Relaxed structures from a DFT study of Sn on Ir's site at the 1/2⟨110⟩ edge dislocation in Ir (Fm-3m)

They can include metastable forms and reference structures, such as a clean host or a free molecule. Learned potentials proposed many of the starting structures, and made any amorphous part.

The defect in the dipole's cell (Ir743Sn), relaxed in PBEsol with the first 502 atoms held:
744
Lattice="42.242 0 0 0.0701 26.5451 2.3458 0 0 9.383" pbc="T T T"
Ir 19.674 1.133 0.743
Ir 2.668 1.22 0.73
Ir 16.853 1.278 0.72
Ir 5.489 1.352 0.706
Ir 8.315 1.439 0.677
Ir 11.181 1.449 0.669
Ir 14.026 1.4 0.69
Ir 28.224 7.383 0.734
Ir 30.926 7.353 0.733
Ir 33.63 7.372 0.733
Ir 36.332 7.435 0.734
Ir 25.526 7.457 0.736
Ir 39.026 7.532 0.736
Ir 22.84 7.565 0.741
Ir 41.702 7.654 0.747
Ir 33.708 0.748 0.805
Ir 36.507 0.834 0.788
Ir 39.303 0.955 0.769
Ir 42.103 1.085 0.75
Ir 20.177 7.7 0.76
Ir 2.107 7.796 0.775
Ir 17.555 7.863 0.803
Ir 4.707 7.96 0.83
Ir 7.276 8.044 0.896
Ir 9.841 8.022 0.949
Ir 12.414 8.031 0.931
Ir 14.977 8.009 0.867
Ir 6.8 3.602 1.431
Ir 9.733 3.622 1.377
Ir 12.665 3.618 1.392
Ir 26.747 3.003 1.547
Ir 23.969 3.109 1.533
Ir 37.836 3.08 1.538
Ir 21.181 3.238 1.515
Ir 40.616 3.198 1.523
Ir 1.162 3.329 1.503
Ir 18.383 3.382 1.49
Ir 3.962 3.468 1.474
Ir 15.565 3.534 1.456
Ir 34.949 9.616 1.505
Ir 37.622 9.698 1.511
Ir 40.283 9.813 1.522
Ir 0.686 9.95 1.541
Ir 40.096 16.521 1.542
Ir 29.52 2.937 1.554
Ir 32.292 2.931 1.555
Ir 35.063 2.984 1.55
Ir 18.97 10.005 1.554
Ir 3.313 10.1 1.57
Ir 5.931 10.223 1.606
Ir 13.737 10.248 1.623
Ir 16.351 10.158 1.589
Ir 8.541 10.271 1.633
Ir 11.137 10.272 1.638
Ir 0.492 16.664 1.564
Ir 3.149 16.787 1.577
Ir 5.818 16.881 1.584
Ir 8.494 16.936 1.588
Ir 11.169 16.945 1.59
Ir 13.844 16.908 1.586
Ir 8.284 5.759 2.011
Ir 11.192 5.761 1.983
Ir 14.15 5.728 2.069
Ir 17.116 5.632 2.23
Ir 5.264 5.703 2.182
Ir 30.916 5.138 2.314
Ir 25.435 5.249 2.306
Ir 28.178 5.171 2.312
Ir 33.652 5.159 2.313
Ir 36.393 5.227 2.308
Ir 39.138 5.327 2.3
Ir 22.684 5.359 2.296
Ir 41.892 5.447 2.288
Ir 19.923 5.49 2.277
Ir 2.424 5.579 2.26
Ir 36.253 11.873 2.282
Ir 38.904 11.98 2.296
Ir 41.544 12.115 2.315
Ir 1.937 12.261 2.339
Ir 38.68 18.671 2.3
Ir 41.312 18.822 2.337
Ir 40.864 25.39 2.347
Ir 1.424 25.523 2.329
Ir 4.221 25.648 2.309
Ir 18.241 25.573 2.321
Ir 7.017 25.749 2.291
Ir 15.44 25.696 2.301
Ir 9.823 25.798 2.282
Ir 12.638 25.779 2.285
Ir 17.726 12.317 2.352
Ir 4.569 12.395 2.368
Ir 15.094 12.433 2.383
Ir 7.204 12.476 2.398
Ir 9.835 12.503 2.415
Ir 12.462 12.49 2.409
Ir 1.739 18.95 2.353
Ir 4.428 19.056 2.357
Ir 7.128 19.131 2.358
Ir 15.235 19.091 2.356
Ir 9.832 19.166 2.358
Ir 12.534 19.152 2.358
Ir 38.052 25.254 2.368
Ir 6.901 1.404 3.036
Ir 12.611 1.437 3.022
Ir 9.741 1.451 3.015
Ir 35.109 0.785 3.143
Ir 37.904 0.892 3.124
Ir 40.702 1.019 3.105
Ir 1.263 1.153 3.086
Ir 18.266 1.205 3.077
Ir 4.078 1.289 3.065
Ir 15.44 1.345 3.052
Ir 26.874 7.415 3.08
Ir 29.575 7.362 3.079
Ir 32.278 7.357 3.079
Ir 34.981 7.399 3.079
Ir 24.181 7.507 3.083
Ir 37.68 7.48 3.08
Ir 21.505 7.63 3.094
Ir 40.367 7.59 3.086
Ir 0.788 7.722 3.104
Ir 18.86 7.777 3.123
Ir 3.413 7.877 3.145
Ir 37.529 14.145 3.074
Ir 40.161 14.284 3.102
Ir 0.554 14.429 3.126
Ir 3.196 14.561 3.144
Ir 16.465 14.604 3.149
Ir 0.226 21.094 3.146
Ir 2.979 21.211 3.135
Ir 5.723 21.307 3.128
Ir 13.938 21.339 3.125
Ir 8.463 21.368 3.123
Ir 11.2 21.38 3.123
Ir 16.264 7.949 3.179
Ir 5.994 8.019 3.209
Ir 13.695 8.034 3.247
Ir 5.849 14.661 3.157
Ir 8.505 14.715 3.168
Ir 11.159 14.723 3.171
Ir 13.813 14.687 3.163
Ir 39.701 20.963 3.17
Ir 8.557 8.041 3.273
Ir 11.129 8.018 3.297
Ir 8.262 3.624 3.741
Ir 11.193 3.619 3.722
Ir 19.783 3.308 3.849
Ir 2.56 3.398 3.836
Ir 5.374 3.54 3.803
Ir 16.979 3.456 3.82
Ir 14.134 3.597 3.773
Ir 33.611 9.59 3.849
Ir 30.906 2.926 3.9
Ir 28.134 2.964 3.897
Ir 33.677 2.951 3.899
Ir 36.449 3.028 3.89
Ir 25.36 3.052 3.886
Ir 39.225 3.137 3.877
Ir 22.576 3.172 3.871
Ir 42.009 3.262 3.859
Ir 36.286 9.652 3.853
Ir 38.954 9.752 3.861
Ir 20.285 9.927 3.886
Ir 41.608 9.879 3.876
Ir 2.001 10.024 3.9
Ir 17.659 10.085 3.916
Ir 4.623 10.17 3.934
Ir 38.783 16.446 3.872
Ir 41.413 16.594 3.9
Ir 1.818 16.728 3.917
Ir 4.482 16.838 3.927
Ir 7.156 16.914 3.933
Ir 9.832 16.946 3.935
Ir 12.507 16.933 3.934
Ir 15.18 16.873 3.929
Ir 40.962 23.214 3.93
Ir 1.507 23.342 3.911
Ir 4.286 23.459 3.897
Ir 7.058 23.548 3.886
Ir 15.374 23.501 3.892
Ir 9.83 23.593 3.882
Ir 12.601 23.575 3.884
Ir 15.043 10.213 3.953
Ir 7.238 10.257 3.968
Ir 9.84 10.274 3.984
Ir 12.435 10.265 3.979
Ir 38.165 23.075 3.957
Ir 9.744 5.763 4.33
Ir 6.777 5.737 4.43
Ir 12.648 5.752 4.35
Ir 15.676 5.691 4.517
Ir 24.061 5.301 4.647
Ir 37.765 5.274 4.65
Ir 21.305 5.423 4.634
Ir 40.514 5.385 4.641
Ir 1.031 5.513 4.623
Ir 3.833 5.646 4.58
Ir 18.526 5.561 4.604
Ir 37.58 11.921 4.634
Ir 5.619 25.703 4.646
Ir 14.04 25.745 4.637
Ir 8.418 25.781 4.63
Ir 11.232 25.798 4.628
Ir 29.547 5.148 4.66
Ir 32.284 5.142 4.66
Ir 26.807 5.205 4.655
Ir 35.022 5.188 4.657
Ir 40.225 12.045 4.651
Ir 0.62 12.187 4.672
Ir 3.253 12.332 4.699
Ir 5.886 12.443 4.729
Ir 16.41 12.382 4.713
Ir 13.778 12.468 4.744
Ir 39.99 18.75 4.668
Ir 0.401 18.888 4.692
Ir 3.081 19.006 4.701
Ir 5.777 19.098 4.703
Ir 13.885 19.127 4.703
Ir 8.48 19.154 4.704
Ir 11.183 19.165 4.704
Ir 36.641 25.188 4.726
Ir 39.46 25.323 4.703
Ir 42.266 25.457 4.684
Ir 2.823 25.587 4.665
Ir 16.84 25.638 4.656
Ir 8.52 12.495 4.755
Ir 11.148 12.501 4.761
Ir 19.675 1.132 5.434
Ir 42.103 1.085 5.442
Ir 2.668 1.22 5.422
Ir 16.853 1.279 5.411
Ir 5.489 1.353 5.398
Ir 8.315 1.439 5.369
Ir 11.181 1.449 5.36
Ir 14.027 1.4 5.381
Ir 28.224 7.383 5.425
Ir 30.926 7.353 5.424
Ir 33.63 7.372 5.425
Ir 36.332 7.435 5.425
Ir 25.526 7.457 5.427
Ir 39.026 7.532 5.428
Ir 22.84 7.565 5.433
Ir 41.702 7.653 5.439
Ir 38.845 14.211 5.434
Ir 33.708 0.748 5.496
Ir 36.507 0.834 5.479
Ir 39.303 0.955 5.46
Ir 20.177 7.7 5.451
Ir 2.107 7.796 5.467
Ir 17.555 7.863 5.494
Ir 4.706 7.96 5.521
Ir 41.478 14.357 5.46
Ir 1.874 14.498 5.481
Ir 4.521 14.617 5.497
Ir 7.177 14.694 5.509
Ir 9.832 14.725 5.517
Ir 12.485 14.711 5.514
Ir 15.139 14.652 5.502
Ir 38.296 20.897 5.538
Ir 41.089 21.03 5.501
Ir 1.604 21.155 5.486
Ir 4.352 21.263 5.477
Ir 7.094 21.343 5.471
Ir 15.309 21.3 5.474
Ir 9.832 21.38 5.468
Ir 12.568 21.366 5.469
Ir 7.276 8.044 5.588
Ir 9.841 8.022 5.641
Ir 12.414 8.031 5.622
Ir 14.977 8.009 5.559
Ir 15.564 3.534 6.148
Ir 6.8 3.602 6.122
Ir 9.733 3.622 6.068
Ir 12.665 3.618 6.084
Ir 29.52 2.937 6.245
Ir 32.292 2.931 6.246
Ir 26.747 3.003 6.238
Ir 35.063 2.984 6.241
Ir 23.969 3.109 6.225
Ir 37.836 3.08 6.229
Ir 21.181 3.238 6.207
Ir 40.616 3.198 6.214
Ir 1.162 3.329 6.194
Ir 18.384 3.381 6.181
Ir 3.962 3.468 6.166
Ir 34.949 9.616 6.197
Ir 37.622 9.698 6.203
Ir 40.283 9.813 6.213
Ir 0.686 9.95 6.232
Ir 18.97 10.005 6.245
Ir 40.096 16.521 6.234
Ir 2.897 23.403 6.249
Ir 16.763 23.449 6.244
Ir 5.673 23.508 6.236
Ir 13.988 23.544 6.232
Ir 8.444 23.577 6.229
Ir 11.215 23.592 6.228
Ir 3.313 10.1 6.262
Ir 5.931 10.223 6.298
Ir 13.737 10.248 6.314
Ir 16.351 10.158 6.28
Ir 8.541 10.271 6.324
Ir 11.137 10.272 6.33
Ir 0.492 16.664 6.256
Ir 3.149 16.787 6.269
Ir 5.818 16.881 6.276
Ir 8.494 16.936 6.28
Ir 11.169 16.945 6.281
Ir 13.844 16.908 6.277
Ir 39.565 23.145 6.288
Ir 0.115 23.28 6.266
Ir 8.284 5.759 6.702
Ir 11.192 5.761 6.675
Ir 14.15 5.728 6.76
Ir 17.116 5.632 6.922
Ir 5.264 5.703 6.873
Ir 30.916 5.138 7.006
Ir 25.435 5.249 6.998
Ir 28.178 5.17 7.004
Ir 33.652 5.159 7.005
Ir 36.393 5.227 7
Ir 39.138 5.327 6.992
Ir 22.684 5.359 6.987
Ir 41.892 5.447 6.98
Ir 19.923 5.49 6.968
Ir 2.424 5.579 6.952
Ir 36.253 11.873 6.973
Ir 38.904 11.98 6.988
Ir 41.544 12.115 7.006
Ir 1.936 12.261 7.031
Ir 17.726 12.317 7.043
Ir 38.68 18.671 6.992
Ir 41.312 18.822 7.029
Ir 1.739 18.95 7.044
Ir 4.428 19.056 7.048
Ir 7.128 19.131 7.049
Ir 15.235 19.091 7.048
Ir 9.832 19.166 7.05
Ir 12.534 19.152 7.049
Ir 40.864 25.39 7.039
Ir 1.424 25.523 7.02
Ir 4.221 25.648 7.001
Ir 18.241 25.573 7.013
Ir 7.017 25.749 6.983
Ir 15.441 25.696 6.992
Ir 9.823 25.798 6.973
Ir 12.638 25.779 6.977
Ir 4.569 12.395 7.059
Ir 15.094 12.433 7.075
Ir 7.204 12.476 7.089
Ir 9.835 12.503 7.106
Ir 12.462 12.49 7.101
Ir 38.052 25.254 7.06
Ir 15.44 1.345 7.743
Ir 6.901 1.405 7.728
Ir 12.611 1.437 7.714
Ir 9.741 1.451 7.706
Ir 35.109 0.785 7.834
Ir 37.904 0.892 7.816
Ir 40.702 1.019 7.797
Ir 1.264 1.153 7.778
Ir 18.266 1.205 7.769
Ir 4.078 1.289 7.756
Ir 26.874 7.415 7.772
Ir 29.575 7.362 7.77
Ir 32.278 7.357 7.77
Ir 34.981 7.399 7.771
Ir 24.181 7.507 7.775
Ir 37.68 7.48 7.772
Ir 21.505 7.63 7.786
Ir 40.367 7.59 7.777
Ir 0.788 7.722 7.796
Ir 18.86 7.777 7.815
Ir 3.413 7.877 7.837
Ir 37.529 14.145 7.766
Ir 40.161 14.284 7.794
Ir 0.554 14.429 7.817
Ir 3.196 14.561 7.835
Ir 16.465 14.604 7.841
Ir 5.849 14.661 7.849
Ir 0.226 21.094 7.838
Ir 2.979 21.211 7.827
Ir 5.723 21.307 7.819
Ir 13.938 21.339 7.817
Ir 8.463 21.368 7.815
Ir 11.2 21.38 7.814
Ir 16.264 7.949 7.87
Ir 5.994 8.019 7.9
Ir 13.695 8.034 7.938
Ir 8.505 14.715 7.86
Ir 11.159 14.723 7.863
Ir 13.813 14.687 7.855
Ir 39.701 20.963 7.862
Ir 8.558 8.041 7.964
Ir 11.129 8.018 7.988
Ir 8.262 3.625 8.433
Ir 11.194 3.619 8.413
Ir 19.783 3.308 8.541
Ir 2.56 3.398 8.527
Ir 5.374 3.54 8.494
Ir 16.979 3.456 8.511
Ir 14.134 3.597 8.465
Ir 33.611 9.59 8.54
Ir 36.286 9.652 8.545
Ir 30.906 2.926 8.592
Ir 28.134 2.964 8.589
Ir 33.677 2.951 8.591
Ir 36.449 3.028 8.582
Ir 25.359 3.052 8.578
Ir 39.225 3.137 8.568
Ir 22.576 3.172 8.562
Ir 42.009 3.262 8.551
Ir 38.954 9.752 8.553
Ir 20.285 9.927 8.577
Ir 41.608 9.879 8.567
Ir 2.001 10.024 8.591
Ir 17.659 10.085 8.608
Ir 4.623 10.17 8.625
Ir 15.043 10.213 8.644
Ir 38.783 16.446 8.564
Ir 41.413 16.594 8.592
Ir 1.818 16.728 8.609
Ir 4.482 16.838 8.619
Ir 7.156 16.914 8.624
Ir 9.832 16.946 8.627
Ir 12.507 16.933 8.625
Ir 15.18 16.873 8.62
Ir 38.165 23.075 8.649
Ir 40.962 23.214 8.622
Ir 1.507 23.342 8.603
Ir 4.286 23.459 8.588
Ir 7.058 23.548 8.577
Ir 15.374 23.501 8.583
Ir 9.83 23.593 8.574
Ir 12.601 23.575 8.575
Ir 7.238 10.257 8.659
Ir 9.84 10.274 8.675
Ir 12.435 10.265 8.671
Ir 9.744 5.764 9.022
Ir 12.648 5.752 9.041
Ir 6.776 5.737 9.122
Ir 15.676 5.691 9.209
Ir 26.807 5.205 9.347
Ir 35.022 5.188 9.348
Ir 24.061 5.301 9.339
Ir 37.765 5.274 9.342
Ir 21.305 5.423 9.326
Ir 40.515 5.385 9.332
Ir 1.031 5.513 9.315
Ir 3.833 5.646 9.271
Ir 18.526 5.561 9.295
Ir 37.58 11.921 9.326
Ir 40.225 12.045 9.342
Ir 16.84 25.638 9.348
Ir 5.619 25.703 9.337
Ir 14.04 25.745 9.329
Ir 8.418 25.781 9.322
Ir 11.232 25.798 9.319
Ir 29.547 5.148 9.351
Ir 32.284 5.142 9.352
Ir 0.62 12.187 9.363
Ir 3.253 12.332 9.39
Ir 5.886 12.443 9.421
Ir 16.41 12.382 9.404
Ir 8.52 12.495 9.446
Ir 13.777 12.468 9.436
Ir 39.99 18.75 9.36
Ir 0.401 18.888 9.384
Ir 3.081 19.006 9.393
Ir 5.777 19.098 9.395
Ir 13.885 19.127 9.395
Ir 8.48 19.154 9.395
Ir 11.183 19.165 9.395
Ir 36.641 25.188 9.417
Ir 39.46 25.323 9.395
Ir 42.266 25.457 9.375
Ir 2.823 25.587 9.356
Ir 11.148 12.501 9.452
Ir 38.845 14.211 10.126
Ir 41.478 14.357 10.152
Ir 1.874 14.498 10.172
Ir 4.521 14.617 10.188
Ir 7.177 14.694 10.201
Ir 9.832 14.725 10.209
Ir 12.485 14.711 10.206
Ir 15.139 14.652 10.194
Ir 38.296 20.897 10.23
Ir 41.089 21.03 10.192
Ir 1.604 21.155 10.178
Ir 4.352 21.263 10.168
Ir 7.094 21.343 10.162
Ir 15.309 21.3 10.166
Ir 9.832 21.38 10.16
Ir 12.568 21.366 10.161
Ir 2.897 23.403 10.941
Ir 16.763 23.449 10.936
Ir 5.673 23.508 10.928
Ir 13.988 23.544 10.924
Ir 8.444 23.577 10.92
Ir 11.215 23.592 10.92
Ir 39.565 23.145 10.979
Ir 0.115 23.28 10.957
Ir 30.902 0.726 0.812
Ir 28.088 0.765 0.802
Ir 25.284 0.86 0.785
Ir 22.483 0.992 0.765
Ir 32.248 16.249 1.449
Ir 29.645 16.259 1.449
Ir 26.925 9.632 1.506
Ir 29.598 9.58 1.502
Ir 32.274 9.575 1.502
Ir 24.257 9.725 1.515
Ir 21.603 9.852 1.529
Ir 27.043 16.266 1.498
Ir 34.856 16.271 1.472
Ir 24.432 16.401 1.512
Ir 37.472 16.372 1.508
Ir 21.806 16.563 1.544
Ir 19.168 16.708 1.567
Ir 16.512 16.827 1.579
Ir 30.952 18.507 2.13
Ir 28.382 18.479 2.194
Ir 33.53 18.474 2.17
Ir 36.094 18.516 2.238
Ir 28.29 11.819 2.27
Ir 30.942 11.795 2.264
Ir 33.596 11.811 2.27
Ir 25.633 11.89 2.284
Ir 22.988 12.013 2.301
Ir 20.354 12.162 2.323
Ir 25.78 18.528 2.301
Ir 23.217 18.71 2.307
Ir 20.584 18.865 2.344
Ir 21.049 25.435 2.342
Ir 17.92 18.993 2.353
Ir 29.537 25.092 2.421
Ir 32.406 25.079 2.423
Ir 35.234 25.133 2.395
Ir 26.697 25.153 2.394
Ir 23.868 25.286 2.363
Ir 29.632 14.026 3.025
Ir 32.261 14.019 3.023
Ir 34.893 14.053 3.042
Ir 26.686 0.806 3.139
Ir 23.887 0.922 3.12
Ir 21.081 1.061 3.099
Ir 27.001 14.055 3.058
Ir 24.368 14.172 3.079
Ir 21.738 14.324 3.108
Ir 19.106 14.477 3.131
Ir 19.432 21.14 3.144
Ir 16.681 21.255 3.133
Ir 29.492 0.738 3.153
Ir 32.31 0.731 3.155
Ir 36.879 20.833 3.231
Ir 25.009 20.864 3.234
Ir 22.198 21.003 3.172
Ir 28.047 20.796 3.394
Ir 30.971 20.763 3.447
Ir 33.868 20.767 3.405
Ir 30.936 9.573 3.847
Ir 30.953 16.248 3.794
Ir 25.738 16.329 3.848
Ir 28.353 16.261 3.815
Ir 33.551 16.252 3.804
Ir 36.164 16.312 3.835
Ir 28.261 9.6 3.85
Ir 25.589 9.671 3.856
Ir 22.928 9.785 3.866
Ir 23.117 16.476 3.876
Ir 20.49 16.638 3.904
Ir 17.842 16.772 3.92
Ir 20.943 23.258 3.927
Ir 18.154 23.391 3.907
Ir 35.337 22.936 3.995
Ir 26.569 22.96 3.993
Ir 23.738 23.113 3.96
Ir 29.518 22.917 4.05
Ir 32.425 22.904 4.057
Ir 27.099 18.507 4.541
Ir 29.679 18.504 4.479
Ir 32.25 18.493 4.483
Ir 34.81 18.48 4.548
Ir 29.617 11.8 4.612
Ir 32.269 11.797 4.612
Ir 34.925 11.836 4.621
Ir 24.309 11.945 4.638
Ir 26.961 11.855 4.62
Ir 24.51 18.618 4.619
Ir 37.383 18.586 4.617
Ir 21.669 12.083 4.657
Ir 19.039 12.241 4.682
Ir 21.907 18.79 4.674
Ir 19.259 18.932 4.693
Ir 16.579 19.046 4.701
Ir 25.281 25.214 4.723
Ir 22.454 25.363 4.701
Ir 19.644 25.504 4.678
Ir 28.11 25.107 4.754
Ir 30.97 25.081 4.771
Ir 33.823 25.094 4.756
Ir 28.318 14.038 5.383
Ir 30.947 14.02 5.364
Ir 33.577 14.03 5.376
Ir 25.682 14.112 5.413
Ir 36.212 14.091 5.403
Ir 23.05 14.244 5.437
Ir 30.904 0.728 5.503
Ir 28.087 0.764 5.494
Ir 25.287 0.86 5.476
Ir 22.486 0.99 5.455
Ir 20.422 14.403 5.467
Ir 17.786 14.545 5.487
Ir 23.601 20.931 5.537
Ir 20.811 21.073 5.5
Ir 18.058 21.2 5.484
Ir 26.564 20.822 5.685
Ir 35.396 20.792 5.662
Ir 29.52 20.782 5.767
Ir 32.403 20.758 5.79
Ir 32.251 16.247 6.143
Ir 26.924 9.633 6.197
Ir 29.599 9.58 6.193
Ir 32.273 9.578 6.193
Ir 24.256 9.723 6.206
Ir 21.604 9.854 6.221
Ir 29.657 16.247 6.15
Ir 27.049 16.295 6.172
Ir 34.857 16.272 6.163
Ir 24.426 16.394 6.207
Ir 37.473 16.372 6.199
Ir 21.808 16.562 6.239
Ir 19.169 16.709 6.258
Ir 16.512 16.827 6.27
Ir 25.165 23.023 6.319
Ir 36.758 23.004 6.319
Ir 22.342 23.184 6.285
Ir 19.549 23.326 6.262
Ir 28.038 22.941 6.368
Ir 30.972 22.915 6.403
Ir 33.895 22.901 6.375
Ir 28.403 18.51 6.788
Ir 30.958 18.5 6.816
Ir 25.813 18.533 6.886
Ir 33.532 18.476 6.858
Ir 36.096 18.518 6.929
Ir 28.288 11.816 6.962
Ir 30.94 11.8 6.957
Ir 33.597 11.81 6.961
Ir 25.635 11.886 6.975
Ir 22.989 12.018 6.994
Ir 20.354 12.16 7.014
Ir 23.237 18.711 6.996
Ir 20.59 18.864 7.028
Ir 17.923 18.993 7.044
Ir 21.049 25.433 7.034
Ir 29.537 25.092 7.112
Ir 32.404 25.079 7.11
Ir 35.233 25.133 7.087
Ir 26.695 25.154 7.085
Ir 23.87 25.284 7.055
Ir 29.637 14.014 7.716
Ir 32.263 14.017 7.714
Ir 27.002 14.071 7.738
Ir 34.894 14.053 7.733
Ir 29.492 0.737 7.845
Ir 32.313 0.735 7.848
Ir 26.686 0.805 7.832
Ir 23.886 0.923 7.811
Ir 21.08 1.061 7.791
Ir 24.362 14.155 7.766
Ir 21.736 14.325 7.799
Ir 19.106 14.477 7.822
Ir 19.435 21.139 7.836
Ir 16.681 21.255 7.824
Ir 36.882 20.834 7.923
Ir 25 20.852 7.91
Ir 22.199 21.001 7.865
Ir 30.959 20.761 8.142
Ir 33.875 20.769 8.093
Ir 28.148 20.853 8.062
Ir 28.261 9.6 8.541
Ir 30.936 9.572 8.538
Ir 25.589 9.672 8.548
Ir 28.355 16.24 8.494
Ir 30.953 16.245 8.486
Ir 33.553 16.249 8.494
Ir 25.73 16.295 8.529
Ir 36.164 16.314 8.527
Ir 22.927 9.783 8.557
Ir 23.119 16.479 8.567
Ir 20.489 16.636 8.594
Ir 17.842 16.773 8.612
Ir 23.749 23.108 8.646
Ir 20.945 23.257 8.619
Ir 18.154 23.39 8.599
Ir 26.578 22.949 8.688
Ir 32.418 22.904 8.745
Ir 35.341 22.936 8.687
Ir 29.565 22.944 8.763
Ir 29.684 18.496 9.175
Ir 32.249 18.489 9.177
Ir 34.803 18.479 9.238
Sn 27.096 18.617 9.216
Ir 29.616 11.799 9.304
Ir 32.27 11.796 9.304
Ir 34.925 11.836 9.313
Ir 24.309 11.943 9.331
Ir 26.96 11.854 9.314
Ir 21.668 12.084 9.349
Ir 24.507 18.608 9.336
Ir 37.382 18.588 9.308
Ir 19.039 12.24 9.374
Ir 21.905 18.791 9.363
Ir 19.268 18.932 9.385
Ir 16.581 19.047 9.392
Ir 28.108 25.108 9.443
Ir 33.822 25.093 9.447
Ir 25.283 25.215 9.412
Ir 22.455 25.362 9.389
Ir 19.645 25.504 9.368
Ir 30.983 25.093 9.467
Ir 28.319 14.037 10.074
Ir 30.947 14.018 10.058
Ir 33.576 14.031 10.068
Ir 25.684 14.112 10.102
Ir 36.212 14.091 10.095
Ir 23.053 14.246 10.13
Ir 20.424 14.403 10.158
Ir 17.787 14.545 10.178
Ir 23.601 20.934 10.23
Ir 20.81 21.074 10.192
Ir 18.056 21.199 10.175
Ir 35.393 20.792 10.354
Ir 26.516 20.877 10.412
Ir 29.516 20.778 10.477
Ir 32.413 20.757 10.474
Ir 25.135 23.048 11.012
Ir 36.757 23.004 11.011
Ir 22.339 23.185 10.977
Ir 19.548 23.326 10.954
Ir 28.059 22.934 11.066
Ir 30.979 22.912 11.105
Ir 33.893 22.903 11.065
